Relaxed point defects in BaSr3Ti4O12 (I4mm)

Each is one defect in a periodic cell, named by the atoms that it adds and removes. Nearby atoms may have rearranged, and its site needn't be the most stable one. Unless it was free, the lattice is the bulk crystal's, which may come from another functional.

One interstitial H atom (Ba4HO48Sr12Ti16, charge +1), loosely relaxed in r2SCAN:
81
Lattice="-7.8444 7.8444 0 7.8444 7.8444 0 0 7.8444 -7.9273" pbc="T T T"
O 1.876 9.861 -7.898
Sr -3.867 11.783 -7.882
O -5.871 13.68 -7.871
O -2.011 13.697 -7.866
O 1.969 13.675 -7.868
O 5.831 13.689 -7.868
Ba 0.002 15.682 -7.913
Sr 3.969 15.672 -7.89
Ba 7.843 15.679 -7.918
O -1.906 17.692 -7.875
O 1.865 17.709 -7.867
Sr 0.012 19.65 -7.908
O -1.896 9.849 -7.838
Ti 2.011 9.816 -6.064
O 3.888 9.811 -5.982
Ti -5.849 13.734 -5.973
Ti -1.939 13.744 -5.963
Ti 1.991 13.717 -5.976
Ti 5.899 13.713 -5.965
Ti -1.915 17.659 -5.979
O 3.892 17.656 -5.993
O -0.027 5.87 -5.893
O -2.011 7.834 -5.882
O 1.97 7.845 -5.922
Ti -1.901 9.814 -5.946
O -5.946 11.76 -5.876
O -1.931 11.77 -5.874
O 1.883 11.759 -5.883
O 5.888 11.761 -5.891
O -3.941 13.727 -5.897
O -0.025 13.75 -5.889
O 3.898 13.732 -5.897
O -2.028 15.693 -5.897
O 1.971 15.694 -5.903
Ti 2.006 17.651 -5.872
O -0.028 17.636 -5.798
O 0.004 9.776 -5.716
Sr -0.062 7.691 -3.972
Sr -3.896 7.821 -3.961
Sr -7.824 11.77 -3.96
Ba -3.911 11.783 -3.95
Ba 3.92 11.772 -3.953
Sr -0.038 11.924 -3.966
Sr -3.906 15.676 -3.97
Sr 0.019 15.696 -3.961
O -1.954 5.895 -3.903
O 1.913 5.936 -3.903
O 2.033 9.743 -3.92
O -5.85 9.757 -3.921
O -2.073 9.752 -3.907
O 5.812 9.761 -3.891
O -1.946 13.781 -3.901
O 1.907 13.759 -3.901
H 1.079 9.767 -3.842
O 0.012 9.775 -2.138
Ti -1.939 5.873 -1.992
Ti 1.993 5.908 -1.998
Ti -5.832 9.813 -1.993
Ti -1.896 9.802 -2.037
Ti 5.936 9.801 -2.01
Ti -1.938 13.747 -1.993
Ti 1.991 13.739 -1.995
O -0.019 17.641 -2.017
O -1.958 3.919 -1.907
O 1.904 3.914 -1.947
O -3.944 5.877 -1.923
O -0.022 5.877 -1.936
O 3.905 5.863 -1.921
O -5.862 7.847 -1.924
O -2.019 7.84 -1.926
O 2 7.846 -1.897
O 5.803 7.846 -1.899
O -1.933 11.76 -1.936
O 1.898 11.757 -1.937
O -0.023 13.729 -1.929
O -3.949 9.818 -1.841
Ti 2.033 9.827 -1.786
O 3.899 9.828 -1.826
Sr 0.012 3.95 -0.025
Sr -3.876 7.834 -0.024
Sr -3.874 11.776 -0.027

One interstitial H atom (Ba4HO48Sr12Ti16, charge -1), loosely relaxed in r2SCAN:
81
Lattice="-7.8444 7.8444 0 7.8444 7.8444 0 0 7.8444 -7.9273" pbc="T T T"
O -1.977 9.858 -7.864
Sr -3.913 11.74 -7.873
O 1.998 13.743 -7.898
Ba -7.832 15.675 -7.916
Sr -3.906 15.694 -7.913
Ba 0.019 15.706 -7.916
O -5.865 17.614 -7.882
O -1.995 17.712 -7.855
O 1.955 17.696 -7.865
O -5.931 13.728 -7.832
O -1.871 13.678 -7.845
O 5.817 13.7 -7.824
Ti -1.913 9.832 -5.981
Ti 1.997 9.82 -5.975
O 1.952 11.747 -5.987
Ti -5.855 13.745 -5.972
Ti -1.918 13.743 -5.977
O -0.038 13.697 -6.008
Ti -1.93 17.675 -5.963
Ti 1.978 17.674 -5.964
O -1.992 7.867 -5.884
O -0.016 9.836 -5.882
O 3.904 9.768 -5.897
O -5.928 11.776 -5.893
O -1.976 11.766 -5.867
O 5.86 11.776 -5.853
Ti 1.936 13.736 -5.898
Ti 5.881 13.746 -5.93
O -3.936 13.764 -5.937
O -1.981 15.698 -5.898
O 1.926 15.71 -5.852
O 3.899 17.643 -5.919
O -0.026 17.687 -5.865
O -0.051 5.878 -5.82
O 1.933 7.852 -5.84
O 3.87 13.779 -5.84
Sr -3.841 8.012 -4.03
Sr -0.023 11.741 -3.95
O 1.523 13.631 -4.041
Sr -3.909 15.685 -3.965
Sr 0.009 15.701 -3.961
Sr 0.023 3.971 -3.947
O 1.95 5.903 -3.896
O -2.025 5.951 -3.853
Sr 0.026 7.827 -3.95
O -5.904 9.819 -3.905
O -1.949 9.78 -3.891
O 1.924 9.816 -3.907
O 5.872 9.753 -3.898
Ba -3.918 11.807 -3.939
Ba 3.932 11.766 -3.946
O -1.934 13.784 -3.911
H 3.247 13.99 -3.231
Ti 2.08 13.764 -2.078
O 0.015 5.917 -1.967
Ti 1.976 5.913 -1.966
O -5.807 7.825 -1.994
O 2.005 7.877 -1.953
Ti -5.855 9.827 -2.001
Ti -1.931 9.824 -1.984
Ti 1.996 9.836 -2.007
Ti 5.92 9.82 -2.005
Ti -1.909 13.752 -2.007
O 0 17.591 -1.961
O -1.858 3.902 -1.947
O 1.898 3.911 -1.894
Ti -1.979 5.895 -1.938
O 3.912 5.873 -1.918
O -2.033 7.864 -1.881
O 5.799 7.85 -1.893
O -3.935 9.84 -1.918
O -0.014 9.827 -1.938
O 3.912 9.843 -1.899
O -1.945 11.774 -1.914
O 1.936 11.785 -1.935
O -0.044 13.749 -1.909
O -3.816 5.766 -1.497
Sr 0.031 3.962 -0.006
Sr 3.927 3.968 -0.005
Sr 3.929 7.827 -0.003
Sr 0.039 11.824 -0.03

One interstitial Li atom (Ba4LiO48Sr12Ti16, charge +1), loosely relaxed in r2SCAN:
81
Lattice="-7.8444 7.8444 0 7.8444 7.8444 0 0 7.8444 -7.9273" pbc="T T T"
O -1.967 9.858 -7.88
O 1.942 13.682 -7.879
O 5.873 13.676 -7.882
Ba -7.813 15.685 -7.91
Ba -0.008 15.685 -7.906
O 1.938 17.697 -7.878
O 1.974 9.831 -7.838
O -5.869 13.702 -7.84
O -2.002 13.705 -7.836
O -2.001 17.673 -7.831
Sr -3.891 15.689 -7.515
Ti -1.913 9.825 -5.995
Ti -5.865 13.709 -5.951
Ti 1.977 13.71 -5.999
Ti 5.933 13.712 -5.995
O 3.903 17.642 -5.95
Ti 1.977 17.671 -5.999
O -0.017 5.88 -5.871
O -0.018 9.808 -5.867
Ti 1.978 9.828 -5.948
O 3.905 9.791 -5.864
O -5.936 11.764 -5.882
O -1.94 11.76 -5.877
O 1.909 11.77 -5.883
O 5.904 11.774 -5.879
O -3.939 13.742 -5.861
Ti -1.909 13.706 -5.945
O -0.012 13.718 -5.87
O 3.902 13.735 -5.946
O 1.966 15.689 -5.908
O 5.843 15.689 -5.942
Ti -1.908 17.677 -5.942
O -0.011 17.658 -5.866
O 1.974 7.845 -5.843
O -1.995 15.69 -5.833
Sr 3.946 15.693 -4.34
Sr 0.022 7.847 -3.98
Sr -7.82 11.772 -3.961
Sr 0.025 11.764 -3.961
Sr 0.034 15.691 -3.983
O -1.969 5.948 -3.915
O 1.908 5.889 -3.889
Sr 3.951 7.848 -3.904
O -1.973 9.742 -3.911
O -5.904 9.774 -3.907
O 1.91 9.8 -3.888
O 5.905 9.798 -3.888
Ba -3.912 11.755 -3.941
Ba 3.934 11.778 -3.941
O -1.936 13.734 -3.89
O 1.935 13.759 -3.908
Ti -1.926 5.885 -2.014
Ti 1.993 5.889 -2.005
Ti -5.866 9.817 -2.017
Ti -1.929 9.809 -2.015
Ti 1.992 9.805 -2.005
Ti 5.919 9.812 -2.004
Ti -1.924 13.728 -2.004
Ti 1.978 13.72 -2.017
O -0.005 1.98 -1.939
O -1.975 3.937 -1.913
O 1.939 3.912 -1.91
O -3.941 5.942 -1.912
O -0.029 5.872 -1.944
O 3.905 5.9 -1.913
O -5.842 7.844 -1.933
Li -3.952 7.84 -1.943
O -2.055 7.843 -1.894
O 1.968 7.845 -1.929
O 5.848 7.844 -1.925
O -3.941 9.745 -1.905
O -0.03 9.813 -1.944
O 3.905 9.788 -1.908
O -1.976 11.75 -1.912
O 1.938 11.777 -1.91
O -0.005 13.704 -1.937
Sr 3.953 7.845 -0.055
Sr -3.897 3.948 -0.016
Sr 0.021 3.929 -0.024
Sr -3.897 11.75 -0.016
Sr 0.02 11.767 -0.024

One interstitial Al atom (AlBa4O48Sr12Ti16, charge +3), loosely relaxed in r2SCAN:
81
Lattice="-7.8444 7.8444 0 7.8444 7.8444 0 0 7.8444 -7.9273" pbc="T T T"
O -1.935 9.884 -7.892
Sr -3.897 11.786 -7.911
Sr 0.027 11.77 -7.919
O 1.949 13.678 -7.893
Ba -7.782 15.688 -7.911
Ba -0.014 15.687 -7.905
O 1.937 17.696 -7.892
Sr -3.897 19.583 -7.912
Sr 0.027 19.605 -7.919
O -1.947 21.488 -7.895
O 2.01 9.816 -7.83
O -5.821 13.717 -7.83
O -2.011 13.691 -7.827
O -1.997 17.685 -7.826
Sr -3.886 15.685 -7.274
Ti -1.893 9.831 -6.017
Ti 1.978 13.701 -6.021
O 3.917 13.722 -5.977
Ti 5.95 13.702 -6.02
O 5.874 15.685 -5.998
O 3.917 17.649 -5.987
Ti 1.978 17.67 -6.021
O 0.003 5.871 -5.886
O 0.002 9.811 -5.871
Ti 1.982 9.836 -5.948
O -5.925 11.759 -5.891
O -1.917 11.754 -5.862
O 1.917 11.77 -5.89
O 5.93 11.775 -5.861
Ti -5.863 13.691 -5.948
Ti -1.898 13.691 -5.941
O 0.002 13.707 -5.887
O 1.964 15.686 -5.933
Ti -1.897 17.687 -5.941
O 0.003 17.664 -5.872
O 1.974 7.844 -5.792
O 3.924 9.806 -5.82
O -3.921 13.726 -5.811
O -1.955 15.687 -5.798
Sr 3.97 15.687 -4.531
Sr 0.035 7.843 -4.018
Ba -3.901 11.734 -3.963
Sr 0.026 11.761 -4.011
Ba 3.943 11.795 -3.964
Sr 0.031 15.688 -4.021
Sr 0.025 19.617 -4.011
O 1.903 5.858 -3.87
O -1.939 5.969 -3.907
Sr 3.956 7.844 -3.898
O -1.952 9.713 -3.905
O -5.903 9.771 -3.902
O 1.914 9.828 -3.869
O 5.935 9.803 -3.867
O -1.897 13.724 -3.869
O 1.928 13.757 -3.902
Ti -1.858 5.811 -2.028
Ti 2.006 5.906 -2.009
Ti 2.006 9.78 -2.008
Ti 5.891 9.784 -2.006
Ti -5.956 9.89 -2.033
Ti -1.858 9.875 -2.026
Ti 1.888 13.64 -2.033
Ti -1.953 13.745 -2.008
O 0.02 1.969 -1.935
O -1.981 3.949 -1.924
O 1.995 3.901 -1.896
O -0.01 5.882 -1.931
O 3.929 5.905 -1.925
O -3.923 6.073 -1.946
O -5.699 7.842 -1.904
Al -3.931 7.844 -1.923
O 1.997 7.842 -1.944
O 5.866 7.842 -1.914
O -3.924 9.615 -1.926
O -0.01 9.798 -1.942
O 3.93 9.781 -1.911
O -1.98 11.736 -1.925
O 1.996 11.784 -1.894
O 0.02 13.712 -1.922
O -2.164 7.842 -1.835
Sr 3.953 7.842 -0.062

One interstitial Cu atom (Ba4CuO48Sr12Ti16, charge +1), relaxed in r2SCAN:
81
Lattice="-7.8444 7.8444 0 7.8444 7.8444 0 0 7.8444 -7.9273" pbc="T T T"
O -1.927 9.892 -7.896
Sr -3.898 11.751 -7.899
O 1.898 13.64 -7.888
O -1.975 13.66 -7.854
O 1.871 17.726 -7.894
Sr -3.9 19.61 -7.923
O -1.952 21.477 -7.884
O 1.927 21.499 -7.869
O 1.931 9.86 -7.842
O -1.97 17.711 -7.825
Sr -3.89 15.779 -7.456
Ti -1.916 9.832 -6.013
Ti -5.871 13.722 -5.97
Ti -1.917 13.713 -5.958
Ti 1.966 13.715 -6.005
O 3.892 13.728 -5.999
Ti 5.926 13.708 -5.998
O 1.942 15.685 -5.962
O 5.848 15.69 -6.002
Ti 1.954 17.683 -6.017
O 3.894 17.654 -6.039
O 1.95 7.838 -5.881
Ti 1.957 9.841 -5.949
O 3.895 9.811 -5.88
O -5.941 11.76 -5.874
O -1.954 11.759 -5.863
O 1.892 11.766 -5.859
O -3.947 13.742 -5.915
O -1.983 15.685 -5.865
Ti -1.91 17.68 -5.933
O -0.028 5.877 -5.848
O -0.029 9.809 -5.839
O 5.904 11.772 -5.843
O -0.02 13.712 -5.847
O -0.013 17.659 -5.823
Sr 3.943 15.741 -4.471
Sr 0.005 7.836 -3.987
Sr -7.814 11.765 -3.967
Ba -3.923 11.76 -3.965
Sr -0.009 11.753 -3.975
Ba 3.925 11.759 -3.968
Sr 0.051 15.682 -3.978
O 1.938 5.917 -3.906
O -2.033 5.988 -3.91
Sr 3.938 7.845 -3.92
O -5.84 9.732 -3.919
O -2.047 9.703 -3.926
O 1.928 9.748 -3.902
O 5.854 9.745 -3.898
O -1.988 13.766 -3.901
O 1.97 13.783 -3.907
O -1.818 3.908 -1.985
O 1.803 3.918 -1.971
Ti -1.92 5.823 -2.023
Ti 1.979 5.875 -2.016
O -0.04 5.962 -2.003
Cu -4.005 7.471 -1.999
O -0.07 9.687 -2.008
Ti -5.833 9.82 -2.022
Ti -1.952 9.813 -2.034
Ti 1.979 9.781 -2.014
Ti 5.94 9.791 -2.015
O 1.738 11.73 -1.985
O -1.874 11.753 -1.971
Ti 1.928 13.632 -2.016
Ti -1.941 13.721 -2.021
O -0.028 13.779 -1.992
O -0.009 17.562 -2.004
O 3.891 5.812 -1.887
O -5.857 7.843 -1.898
O 2.031 7.833 -1.909
O 5.758 7.836 -1.897
O 3.881 9.875 -1.879
O 3.885 13.389 -1.864
O -2.141 7.841 -1.837
O -3.954 9.984 -1.834
Sr 3.932 7.839 -0.077
Sr 0.023 3.917 -0.033
Ba -7.819 7.836 -0.001
Ba -0.021 7.838 -0.001
Sr -0.016 11.756 -0.028

One interstitial Cu atom (Ba4CuO48Sr12Ti16, charge +3), loosely relaxed in r2SCAN:
81
Lattice="-7.8444 7.8444 0 7.8444 7.8444 0 0 7.8444 -7.9273" pbc="T T T"
O -1.937 9.871 -7.889
Sr -3.897 11.779 -7.894
Sr 0.025 11.767 -7.905
O 1.953 13.675 -7.891
Ba -7.793 15.686 -7.896
Ba -0.003 15.686 -7.894
O 1.94 17.7 -7.89
Sr -3.898 19.592 -7.893
Sr 0.023 19.609 -7.905
O -1.949 21.503 -7.89
O 2 9.818 -7.833
O -5.833 13.714 -7.833
O -2 13.701 -7.833
O -1.988 17.674 -7.832
Sr -3.9 15.685 -7.335
Ti -1.9 9.829 -6.006
Ti 1.979 9.831 -5.95
Ti -5.866 13.696 -5.951
Ti 1.975 13.704 -6.012
O 3.919 13.721 -5.974
Ti 5.943 13.703 -6.008
O 5.878 15.686 -5.973
Ti 1.975 17.667 -6.012
O 3.919 17.651 -5.985
O 0.002 5.867 -5.879
O 0.001 9.816 -5.867
O -5.924 11.76 -5.891
O -1.918 11.759 -5.876
O 1.92 11.77 -5.89
O 5.929 11.769 -5.876
Ti -1.905 13.7 -5.948
O 0.002 13.709 -5.882
O 1.963 15.687 -5.933
Ti -1.905 17.677 -5.947
O 0.003 17.663 -5.87
O 1.971 7.844 -5.794
O 3.924 9.807 -5.834
O -3.921 13.724 -5.825
O -1.96 15.687 -5.803
Sr 3.958 15.689 -4.483
Sr 0.031 7.843 -4.022
Ba -3.9 11.742 -3.97
Sr 0.021 11.764 -4.021
Ba 3.945 11.786 -3.97
Sr 0.023 15.688 -4.029
Sr 0.021 19.613 -4.021
O -1.938 5.945 -3.904
O 1.908 5.862 -3.869
Sr 3.948 7.844 -3.917
O -1.95 9.738 -3.904
O -5.897 9.773 -3.902
O 1.918 9.824 -3.868
O 5.932 9.802 -3.867
O -1.902 13.726 -3.868
O 1.937 13.755 -3.901
Ti -1.852 5.799 -2.024
Ti 2.007 5.908 -2.005
Ti 2.008 9.779 -2.004
Ti 5.882 9.779 -2.004
Ti -5.957 9.89 -2.03
Ti -1.853 9.885 -2.023
Ti 1.887 13.64 -2.029
Ti -1.962 13.751 -2.005
O 0.023 1.964 -1.94
O -1.983 3.944 -1.914
O 2.004 3.898 -1.898
O -0.006 5.877 -1.934
O 3.93 5.908 -1.923
O -3.916 6.025 -1.925
O -5.734 7.843 -1.915
Cu -3.915 7.843 -1.934
O -2.101 7.842 -1.875
O 1.995 7.843 -1.938
O 5.869 7.843 -1.918
O -3.916 9.661 -1.911
O -0.007 9.802 -1.944
O 3.93 9.779 -1.91
O -1.982 11.741 -1.914
O 2.004 11.787 -1.898
O 0.023 13.717 -1.93
Sr 3.949 7.842 -0.046

One interstitial Cu atom (Ba4CuO48Sr12Ti16, charge +2, atomic moments summing to 0.9 μB), relaxed in r2SCAN:
81
Lattice="-7.8444 7.8444 0 7.8444 7.8444 0 0 7.8444 -7.9273" pbc="T T T"
O -1.942 9.871 -7.887
Sr -3.895 11.794 -7.923
O 1.951 13.675 -7.887
Ba -7.794 15.687 -7.906
Ba -0.001 15.687 -7.908
O 1.944 17.699 -7.886
Sr -3.895 19.58 -7.922
O -1.948 21.503 -7.887
O 1.996 9.819 -7.829
O -5.843 13.711 -7.829
O -1.991 13.701 -7.827
O -1.986 17.673 -7.826
Sr -3.893 15.686 -7.357
Ti -1.901 9.831 -6.006
Ti 1.978 13.703 -6.011
O 3.92 13.719 -5.976
Ti 5.944 13.7 -6.006
O 5.874 15.686 -5.974
Ti 1.978 17.67 -6.011
O 3.919 17.652 -5.981
O -0.001 5.873 -5.872
O -0.001 9.81 -5.865
Ti 1.979 9.83 -5.946
O -5.924 11.761 -5.887
O -1.916 11.76 -5.873
O 1.92 11.769 -5.887
O 5.929 11.769 -5.873
Ti -5.865 13.699 -5.946
Ti -1.9 13.7 -5.942
O 0.006 13.714 -5.874
O 1.969 15.687 -5.93
Ti -1.9 17.674 -5.942
O 0.006 17.658 -5.866
O 1.973 7.843 -5.8
O 3.923 9.802 -5.836
O -3.921 13.727 -5.833
O -1.96 15.687 -5.806
Sr 3.962 15.688 -4.473
Sr 0.021 7.843 -3.997
Ba -3.899 11.743 -3.96
Sr 0.023 11.762 -3.993
Ba 3.945 11.785 -3.96
Sr 0.041 15.688 -4.001
Sr 0.023 19.614 -3.993
O -1.95 5.948 -3.911
O 1.914 5.869 -3.874
Sr 3.951 7.843 -3.904
O -1.956 9.736 -3.911
O -5.893 9.775 -3.907
O 1.919 9.816 -3.874
O 5.93 9.799 -3.874
O -1.909 13.729 -3.874
O 1.946 13.753 -3.907
Ti -1.879 5.831 -2.025
Ti 2 5.897 -2.004
Ti 2 9.789 -2.003
Ti 5.901 9.794 -2.004
Ti -5.926 9.864 -2.027
Ti -1.88 9.855 -2.025
Ti -1.943 13.737 -2.005
Ti 1.918 13.666 -2.028
O 0.016 1.982 -1.939
O -1.959 3.939 -1.918
O 1.97 3.907 -1.902
O -3.921 5.931 -1.907
O -0.007 5.867 -1.94
O 3.928 5.899 -1.917
O -5.837 7.842 -1.927
Cu -3.929 7.843 -1.939
O -2.021 7.842 -1.885
O 1.993 7.842 -1.934
O 5.87 7.842 -1.919
O -3.921 9.755 -1.902
O -0.007 9.814 -1.945
O 3.928 9.787 -1.911
O -1.959 11.746 -1.917
O 1.97 11.778 -1.902
O 0.016 13.699 -1.933
Sr 3.953 7.843 -0.058
Sr 0.026 3.924 -0.002
Sr 0.025 11.763 -0.002

One interstitial Ag atom (AgBa4O48Sr12Ti16, charge +1), relaxed in r2SCAN:
81
Lattice="-7.8444 7.8444 0 7.8444 7.8444 0 0 7.8444 -7.9273" pbc="T T T"
Ba 0.017 7.845 -7.902
O -1.958 9.868 -7.881
O 1.932 13.667 -7.882
Ba 0.005 15.69 -7.906
O 1.928 17.712 -7.883
O -1.963 21.511 -7.88
O 1.981 9.803 -7.831
O -5.861 13.732 -7.832
O -2.009 13.738 -7.832
O -2.007 17.64 -7.829
Sr -3.904 15.692 -7.297
Ti -1.907 9.84 -6.003
Ti 1.97 13.699 -6.01
O 3.903 13.712 -5.99
Ti 5.937 13.698 -5.999
O 5.859 15.69 -5.977
Ti 1.969 17.683 -6.012
O 3.903 17.668 -5.996
O -0.02 5.873 -5.861
O -0.02 9.817 -5.856
Ti 1.967 9.832 -5.933
O -1.934 11.769 -5.89
O 1.901 11.768 -5.888
O 5.911 11.766 -5.89
Ti -5.877 13.706 -5.933
Ti -1.902 13.707 -5.932
O -0.006 13.715 -5.864
O 1.953 15.69 -5.946
Ti -1.902 17.674 -5.932
O -0.005 17.662 -5.859
O 1.902 19.611 -5.889
O 1.951 7.845 -5.8
O 3.904 9.806 -5.831
O -3.94 13.729 -5.833
O -1.969 15.689 -5.792
Sr 3.942 15.692 -4.55
Sr 0.004 7.847 -3.959
Sr -7.822 11.768 -3.952
Ba -3.909 11.758 -3.952
Sr 0.022 11.768 -3.953
Ba 3.935 11.778 -3.952
Sr 0.043 15.69 -3.972
O -1.996 5.945 -3.91
O 1.902 5.88 -3.887
Sr 3.948 7.846 -3.867
O -2.001 9.745 -3.91
O -5.875 9.768 -3.908
O 1.904 9.808 -3.887
O 5.912 9.804 -3.887
O -1.929 13.728 -3.887
O 1.965 13.767 -3.907
Ti -1.895 5.854 -2.01
Ti 1.983 5.876 -2.004
Ag -3.929 7.839 -1.972
O -1.751 7.843 -1.957
Ti -5.893 9.84 -2.016
Ti -1.898 9.839 -2.013
Ti 1.98 9.813 -2.005
Ti 5.929 9.819 -2.003
Ti -1.915 13.72 -2.001
Ti 1.952 13.69 -2.014
O 1.715 15.69 -1.974
O -0.015 2.03 -1.938
O -1.923 3.924 -1.918
O 1.885 3.923 -1.922
O -0.016 5.813 -1.941
O 3.905 5.89 -1.91
O 1.96 7.844 -1.934
O 5.854 7.844 -1.927
O 3.904 9.799 -1.908
O -0.016 9.869 -1.945
O -3.946 10.024 -1.867
O -1.923 11.763 -1.917
O 1.88 11.765 -1.925
O 3.896 13.503 -1.869
O -0.015 13.657 -1.933
Sr 3.95 7.846 -0.097
Sr -3.895 3.936 -0.001
Sr 0.022 3.922 -0.03
Sr -3.895 11.756 -0.003
Sr 0.019 11.769 -0.03

One interstitial Ag atom (AgBa4O48Sr12Ti16, charge +3), loosely relaxed in r2SCAN:
81
Lattice="-7.8444 7.8444 0 7.8444 7.8444 0 0 7.8444 -7.9273" pbc="T T T"
O -1.978 9.852 -7.9
Sr -3.921 11.781 -7.913
Sr -0.003 11.759 -7.916
O 1.918 13.66 -7.904
Ba -7.824 15.677 -7.907
Ba -0.025 15.678 -7.904
O 1.933 17.693 -7.899
Sr -3.92 19.579 -7.913
Sr 0.001 19.599 -7.917
O -1.961 21.502 -7.902
O 1.992 9.802 -7.845
O -5.866 13.707 -7.845
O -2.017 13.707 -7.841
O -2.031 17.646 -7.84
Sr -3.917 15.68 -7.26
Ti -1.929 9.822 -6.025
Ti 1.946 9.825 -5.956
Ti -5.896 13.689 -5.957
Ti -1.927 13.688 -5.953
Ti 1.947 13.69 -6.032
O 3.896 13.706 -6.008
Ti 5.919 13.69 -6.027
O 1.934 15.677 -5.957
O 5.863 15.676 -5.98
O 3.896 17.645 -5.995
Ti -1.925 17.67 -5.951
Ti 1.949 17.667 -6.026
O -0.024 5.852 -5.88
O -0.025 9.813 -5.893
O -1.943 11.749 -5.899
O 1.9 11.759 -5.903
O 5.902 11.76 -5.898
O -0.018 13.692 -5.885
O -0.019 17.661 -5.896
O 1.899 19.596 -5.902
O 1.937 7.832 -5.799
O 3.896 9.798 -5.819
O -3.945 13.71 -5.837
O -1.972 15.676 -5.793
Sr 3.928 15.671 -4.569
Sr -0.011 7.834 -4.027
Ba -3.926 11.733 -3.979
Sr -0.004 11.75 -4.032
Ba 3.918 11.776 -3.979
Sr 0.015 15.676 -4.029
Sr -0.001 19.605 -4.031
O -1.979 5.928 -3.912
O 1.895 5.862 -3.884
Sr 3.922 7.834 -3.909
O -1.965 9.74 -3.91
O 1.879 9.807 -3.882
O 5.924 9.806 -3.882
O -1.933 13.707 -3.883
O 1.93 13.747 -3.913
O 1.916 17.61 -3.909
Ti -1.859 5.773 -2.033
O -0.018 5.853 -1.957
Ti 1.98 5.899 -2.021
Ag -3.942 7.834 -1.954
Ti 1.979 9.77 -2.019
Ti 5.861 9.774 -2.019
Ti -6.001 9.904 -2.035
Ti -1.86 9.896 -2.031
Ti 1.843 13.608 -2.039
Ti -1.986 13.739 -2.02
O -0.013 13.687 -1.951
O -0.014 1.98 -1.934
O -1.974 3.922 -1.918
O 1.942 3.907 -1.915
O -3.94 5.866 -1.912
O 3.908 5.889 -1.924
O -5.915 7.833 -1.939
O -1.977 7.835 -1.914
O 1.973 7.833 -1.943
O 5.847 7.834 -1.944
O -3.942 9.802 -1.924
O -0.021 9.815 -1.939
O 3.906 9.776 -1.939
O -1.973 11.747 -1.916
O 1.944 11.76 -1.914
Sr 3.926 7.837 -0.078

One interstitial Ag atom (AgBa4O48Sr12Ti16, charge +2, atomic moments summing to 0.9 μB), loosely relaxed in r2SCAN:
81
Lattice="-7.8444 7.8444 0 7.8444 7.8444 0 0 7.8444 -7.9273" pbc="T T T"
O -1.977 9.853 -7.897
O 1.923 13.663 -7.899
Ba -7.831 15.678 -7.912
Ba -0.019 15.678 -7.912
O 1.929 17.691 -7.897
O -1.97 21.501 -7.898
O 1.987 9.791 -7.841
O -5.864 13.718 -7.842
O -2.021 13.715 -7.84
O -2.027 17.64 -7.839
Sr -3.919 15.68 -7.281
Ti -1.928 9.824 -6.021
Ti 1.947 9.821 -5.951
Ti -5.896 13.691 -5.952
Ti 1.95 13.688 -6.028
O 3.895 13.705 -6.003
Ti 5.919 13.687 -6.022
O 1.939 15.676 -5.952
O 5.857 15.676 -5.982
O 3.895 17.647 -5.998
Ti 1.951 17.667 -6.025
O -0.026 5.856 -5.879
O -0.027 9.809 -5.884
O -1.944 11.752 -5.898
O 1.899 11.757 -5.904
O 5.901 11.758 -5.898
Ti -1.923 13.691 -5.949
O -0.017 13.696 -5.882
Ti -1.921 17.667 -5.948
O -0.016 17.657 -5.886
O 1.899 19.597 -5.903
O 1.938 7.832 -5.797
O 3.897 9.794 -5.824
O -3.946 13.715 -5.835
O -1.973 15.677 -5.797
Sr 3.93 15.674 -4.56
Sr -0.018 7.834 -3.998
Ba -3.925 11.738 -3.971
Sr -0.001 11.753 -3.999
Ba 3.919 11.772 -3.971
Sr 0.025 15.677 -4.005
Sr 0 19.604 -3.999
O -1.989 5.928 -3.92
O 1.892 5.861 -3.89
Sr 3.926 7.835 -3.896
O -1.983 9.74 -3.919
O 1.883 9.806 -3.889
O 5.918 9.8 -3.89
O -1.934 13.712 -3.89
O 1.938 13.745 -3.915
O 1.931 17.611 -3.915
Ti -1.888 5.804 -2.032
O -0.021 5.83 -1.954
Ti 1.97 5.885 -2.02
Ag -3.947 7.832 -1.963
Ti 1.97 9.786 -2.019
Ti 5.883 9.79 -2.019
Ti -5.962 9.872 -2.034
Ti -1.888 9.865 -2.032
Ti 1.881 13.642 -2.034
Ti -1.963 13.725 -2.02
O 1.817 15.678 -1.964
O -0.016 2.001 -1.938
O -1.949 3.917 -1.923
O 1.911 3.91 -1.916
O 3.904 5.886 -1.927
O -1.872 7.834 -1.941
O 1.962 7.834 -1.946
O 5.85 7.835 -1.941
O -0.021 9.836 -1.946
O 3.904 9.782 -1.933
O -3.943 9.91 -1.907
O -1.95 11.751 -1.922
O 1.911 11.757 -1.916
O 3.901 13.6 -1.901
O -0.017 13.665 -1.946
Sr 3.928 7.835 -0.093
Sr -3.919 3.936 -0.004
Sr 0 3.915 -0.015
Sr -3.918 11.732 -0.005
Sr 0.001 11.755 -0.016
